Relaxed point defects in Pd8Cu2In (C2/m)

Each is one defect in a periodic cell, named by the atoms that it adds and removes. Nearby atoms may have rearranged, and its site needn't be the most stable one. Unless it was free, the lattice is the bulk crystal's, which may come from another functional.

One interstitial C atom (CCu12In6Pd48), relaxed in r2SCAN with the lattice free:
67
Lattice="-5.1225 -5.9251 -5.9382 5.1225 -5.9251 5.9382 -13.8747 0 0.0654" pbc="T T T"
Pd -7.812 -5.934 -5.44
Pd -10.421 -5.917 -4.709
Pd -13.216 -5.92 -4.277
Cu -8.94 -7.92 -3.759
Cu -15.826 -5.961 -3.758
Cu -8.939 -3.952 -3.757
Pd -11.543 -7.9 -3.155
Pd -4.594 -5.96 -3.17
Pd -11.54 -3.952 -3.156
C -4.696 -3.952 -3.204
Pd -14.383 -7.907 -2.716
Pd -7.504 -5.959 -2.731
Pd -14.386 -3.952 -2.703
Cu -3.114 -7.927 -2.149
Cu -10.076 -5.93 -2.107
Cu -3.064 -3.952 -2.098
Pd -12.712 -9.877 -1.585
Pd -5.77 -7.909 -1.608
Pd -12.707 -5.914 -1.587
Pd -5.827 -3.952 -1.555
Pd -12.707 -1.99 -1.587
Pd -1.607 -9.877 -1.195
Pd -8.565 -7.921 -1.153
Pd -1.635 -5.932 -1.203
Pd -8.559 -3.952 -1.159
Pd -1.635 -1.972 -1.203
Pd -4.219 -9.877 -0.481
Pd -11.175 -7.896 -0.457
Pd -11.171 -3.952 -0.46
Pd -4.242 -5.951 -0.439
Pd -4.242 -1.953 -0.439
In -6.916 -9.877 0.029
In -13.874 -7.855 0.006
In -6.948 -5.967 0.041
In -0.006 -3.952 -0.007
In -6.948 -1.937 0.041
Pd -9.619 -9.877 0.534
Pd -2.689 -7.896 0.498
Pd -9.635 -5.923 0.528
Pd -2.705 -3.952 0.512
Pd -9.635 -1.981 0.528
Pd -12.215 -9.877 1.21
Pd -5.298 -7.912 1.229
Pd -12.244 -5.918 1.239
Pd -5.323 -3.952 1.215
Pd -12.244 -1.986 1.239
Pd -1.2 -9.877 1.604
Pd -1.169 -5.927 1.629
Pd -8.093 -3.952 1.646
Pd -1.169 -1.978 1.629
Pd -8.093 -7.909 1.661
Cu -10.703 -7.869 2.18
Cu -3.817 -5.909 2.179
Cu -10.74 -3.952 2.194
Pd 0.529 -7.869 2.768
Pd -6.42 -5.929 2.783
Pd 0.517 -3.952 2.752
Pd -2.381 -7.87 3.207
Pd -9.261 -5.922 3.222
Pd -2.322 -3.952 3.211
Cu -4.953 -7.899 3.831
Cu 2.009 -5.903 3.789
Cu -4.951 -3.952 3.825
Pd -0.648 -5.92 4.33
Pd -3.443 -5.908 4.785
Pd -6.052 -5.933 5.481
In -8.751 -5.975 5.944
